Relaxed structures from a DFT study of AlMe3 adsorbed on α-cristobalite SiO2(101) with 4.9 OCH3 per nm²

They can include metastable forms and reference structures, such as a clean host or a free molecule. Learned potentials proposed many of the starting structures, and made any amorphous part.

A slab (AlC11H41O64Si32), relaxed in r2SCAN+rVV10 with the first 40 atoms held:
149
Lattice="12.8567 0 0 -2.0524 12.6918 0 0 0 31" pbc="T T F"
H 7.08 2.814 5
H 3.353 5.987 5
H -0.375 9.16 5
H 8.755 12.333 5
H 1.73 0.184 5.474
H 10.859 3.357 5.474
H 7.132 6.53 5.474
H 3.405 9.703 5.474
O 5.86 1.102 6.332
O 2.133 4.275 6.332
O 11.262 7.448 6.332
O 7.535 10.621 6.332
Si 6.589 2.542 6.355
Si 2.862 5.715 6.355
Si -0.866 8.888 6.355
Si 8.264 12.061 6.355
Si 2.254 0.294 6.843
O 9.267 0.518 6.773
Si 11.383 3.467 6.843
O 5.539 3.691 6.773
Si 7.656 6.64 6.843
O 1.812 6.864 6.773
Si 3.929 9.813 6.843
O 10.941 10.037 6.773
O 0 2.816 6.898
O 9.129 5.989 6.898
O 5.402 9.162 6.898
O 1.675 12.335 6.898
Si 5.232 0.017 7.345
O 2.383 1.84 7.29
Si 1.505 3.19 7.345
O 11.512 5.013 7.29
Si 10.634 6.363 7.345
O 7.785 8.186 7.29
Si 6.907 9.536 7.345
O 4.058 11.358 7.29
O 7.806 2.577 7.414
O 4.078 5.75 7.414
O 0.351 8.923 7.414
O 9.48 12.096 7.414
Si 9.103 1.718 7.848
Si 5.373 4.891 7.835
Si 1.651 8.063 7.848
O 10.406 2.674 7.868
O 6.679 5.844 7.868
O 2.954 9.019 7.862
Si 10.786 11.236 7.854
O -0.779 12.204 7.861
O 5.251 0.692 8.815
O 1.507 3.83 8.83
O 10.628 6.992 8.832
O 6.95 10.181 8.824
O 8.905 1.127 9.342
O 5.139 4.267 9.301
O 1.478 7.453 9.332
O 10.669 10.637 9.35
O 1.829 11.661 10.19
Si 4.618 0.398 10.269
O 0.114 2.223 10.345
Si 0.932 3.62 10.323
Si 10.074 6.782 10.332
O 5.597 8.495 10.286
Si 6.357 9.916 10.295
O 9.324 5.35 10.404
O 3.595 1.566 10.706
O -0.06 4.823 10.732
O 9.046 7.964 10.721
O 5.301 11.088 10.658
Si 9.472 1.298 10.847
O 7.223 3.769 10.848
Si 5.759 4.445 10.777
Si 2.072 7.676 10.824
Si -1.641 10.858 10.865
O 10.937 0.647 10.995
O 3.535 6.998 10.976
O 5.936 6.005 11.145
O -0.175 10.242 11.129
O 2.226 9.24 11.152
O -1.553 12.434 11.207
O 9.594 2.85 11.271
Si 8.704 4.199 11.342
Si 5.074 7.36 11.31
O 5.828 0.429 11.355
Si 12.462 1.074 11.357
O 2.163 3.642 11.371
O 11.307 6.873 11.367
O 7.544 9.998 11.385
Si 1.391 10.616 11.369
Si 5.081 12.275 11.718
O 8.442 0.517 11.844
Si 3.453 2.758 11.785
O 4.766 3.714 11.818
Si -0.259 6.017 11.813
Si 8.859 9.155 11.81
O 10.162 10.114 11.841
O 1.065 6.948 11.858
O 5.312 7.935 12.804
O 1.766 11.266 12.768
O -0.257 1.661 12.86
O 8.677 4.77 12.859
O 4.741 11.611 13.212
O 3.251 2.14 13.264
O -0.593 5.488 13.302
O 8.568 8.611 13.301
H 6.461 6.451 13.696
H 0.62 3.866 13.756
H 9.446 6.784 13.756
H 5.953 10.003 13.759
H 6.758 11.602 13.751
H 1.098 0.491 13.915
H 7.364 3.497 13.862
C 5.63 7.122 13.93
H 10.535 8.182 13.871
C 0.069 0.85 13.987
C 8.361 3.937 13.969
C 9.514 7.834 14.042
H 3.249 8.689 14.012
C 5.847 11.059 13.996
H 9.098 3.136 14.073
C 0.35 4.849 14.15
Al 2.94 11.244 14.066
H 10.2 12.683 14.069
H 3.062 4.021 14.166
H 4.759 6.541 14.246
H 1.25 5.463 14.259
C 3.299 2.982 14.412
H 11.147 10.31 14.526
H -0.019 10.762 14.649
H 5.925 7.782 14.744
H 5.308 0.989 14.784
C 3.12 9.437 14.798
H -0.04 1.467 14.88
H 4.29 2.942 14.865
H 8.38 4.556 14.866
H 5.599 11.202 15.045
H 2.568 2.618 15.136
H -0.113 4.726 15.13
H 9.278 7.947 15.1
H -0.277 8.323 15.222
C -0.878 10.412 15.226
C 4.938 0.086 15.278
H 2.19 9.187 15.321
H 3.927 9.296 15.523
H 3.922 0.306 15.618
C -0.577 9.097 15.932
H -1.14 11.195 15.942
H 3.494 12.622 16.175
H 11.407 8.727 16.475
H 0.234 9.211 16.654

A slab (C8H32O64Si32), relaxed in r2SCAN+rVV10 with the first 40 atoms held:
136
Lattice="12.8567 0 0 -2.0524 12.6918 0 0 0 27" pbc="T T F"
H 7.08 2.814 5
H 3.353 5.987 5
H -0.375 9.16 5
H 8.755 12.333 5
H 1.73 0.184 5.474
H 10.859 3.357 5.474
H 7.132 6.53 5.474
H 3.405 9.703 5.474
O 5.86 1.102 6.332
O 2.133 4.275 6.332
O 11.262 7.448 6.332
O 7.535 10.621 6.332
Si 6.589 2.542 6.355
Si 2.862 5.715 6.355
Si -0.866 8.888 6.355
Si 8.264 12.061 6.355
Si 2.254 0.294 6.843
O 9.267 0.518 6.773
Si 11.383 3.467 6.843
O 5.539 3.691 6.773
Si 7.656 6.64 6.843
O 1.812 6.864 6.773
Si 3.929 9.813 6.843
O 10.941 10.037 6.773
O 0 2.816 6.898
O 9.129 5.989 6.898
O 5.402 9.162 6.898
O 1.675 12.335 6.898
Si 5.232 0.017 7.345
O 2.383 1.84 7.29
Si 1.505 3.19 7.345
O 11.512 5.013 7.29
Si 10.634 6.363 7.345
O 7.785 8.186 7.29
Si 6.907 9.536 7.345
O 4.058 11.358 7.29
O 7.806 2.577 7.414
O 4.078 5.75 7.414
O 0.351 8.923 7.414
O 9.48 12.096 7.414
Si 9.103 1.719 7.838
Si 5.376 4.89 7.842
Si 1.651 8.064 7.847
Si 10.776 11.238 7.842
O 10.408 2.673 7.866
O 6.678 5.847 7.865
O 2.952 9.022 7.865
O -0.774 12.19 7.867
O 5.272 0.645 8.836
O 1.54 3.824 8.831
O 10.676 7.004 8.828
O 6.926 10.168 8.836
O 8.896 1.11 9.315
O 5.184 4.266 9.317
O 1.47 7.47 9.337
O 10.555 10.641 9.324
Si 4.747 0.375 10.338
O 0.291 2.103 10.338
Si 1.012 3.548 10.33
O 9.357 5.304 10.291
Si 10.12 6.727 10.316
O 5.629 8.479 10.337
Si 6.394 9.901 10.338
O 1.955 11.629 10.336
O 9.088 7.886 10.741
O 11.013 0.597 10.822
Si 9.551 1.28 10.779
O 3.707 1.529 10.771
Si 5.828 4.427 10.79
O -0.038 4.694 10.757
Si 2.082 7.616 10.827
O -0.189 10.119 10.82
Si -1.662 10.782 10.799
O 5.367 11.062 10.787
O 7.297 3.763 10.859
O 3.557 6.969 10.917
O 9.72 2.838 11.173
O 5.972 5.989 11.172
O -1.518 12.327 11.246
Si 12.508 0.989 11.306
Si 8.806 4.165 11.288
Si 5.083 7.328 11.327
O 2.194 9.171 11.266
Si 1.303 10.52 11.299
O 5.965 0.416 11.398
O 2.243 3.609 11.374
O 11.338 6.753 11.377
O 7.625 9.941 11.381
O 8.577 0.555 11.836
Si 3.529 2.747 11.827
O 4.858 3.675 11.838
Si -0.225 5.901 11.823
O 1.097 6.837 11.842
Si 8.91 9.078 11.825
O 10.244 10.003 11.845
Si 5.232 12.28 11.851
O 12.505 1.601 12.807
O 8.883 4.744 12.8
O 5.205 7.866 12.846
O 1.285 11.15 12.795
H 3.92 10.111 13.149
O 3.243 2.244 13.335
O -0.51 5.375 13.323
O 8.635 8.535 13.319
O 5.14 11.797 13.383
H 0.601 3.662 13.735
H 6.562 6.566 13.739
H 9.778 6.842 13.717
H -0.335 10.219 13.715
H 4.295 0.505 13.754
H 10.981 0.607 13.823
C 12.043 0.85 13.924
H 10.213 3.56 13.865
C 9.19 3.936 13.933
C 0.718 10.455 13.897
C 4.313 10.775 13.921
H 8.498 3.093 14.017
C 5.618 7.072 13.954
H 10.56 12.613 14.033
C 4.206 1.534 14.109
H 5.187 2.016 14.062
C 0.468 4.682 14.1
H 1.431 5.201 14.071
C 9.614 7.851 14.098
H 10.565 8.391 14.097
H 1.26 9.525 14.096
H 4.855 6.328 14.204
H 3.481 11.227 14.464
H 4.915 10.179 14.608
H 12.186 1.459 14.816
H 9.097 4.563 14.82
H 5.762 7.739 14.803
H 0.786 11.102 14.772
H 3.861 1.532 15.143
H 0.111 4.657 15.13
H 9.24 7.797 15.121

The free adsorbate (AlC3H9), relaxed in r2SCAN+rVV10:
13
AlC3H9
Al -0.007 -0.015 -0.014
C -0.156 1.792 -0.74
H -0.625 2.491 -0.043
H -0.789 1.785 -1.634
H 0.804 2.215 -1.046
C 1.505 -1.146 -0.516
H 1.293 -2.214 -0.432
H 2.357 -0.946 0.145
H 1.859 -0.95 -1.531
C -1.356 -0.661 1.241
H -1.081 -0.378 2.264
H -2.342 -0.226 1.063
H -1.462 -1.749 1.242
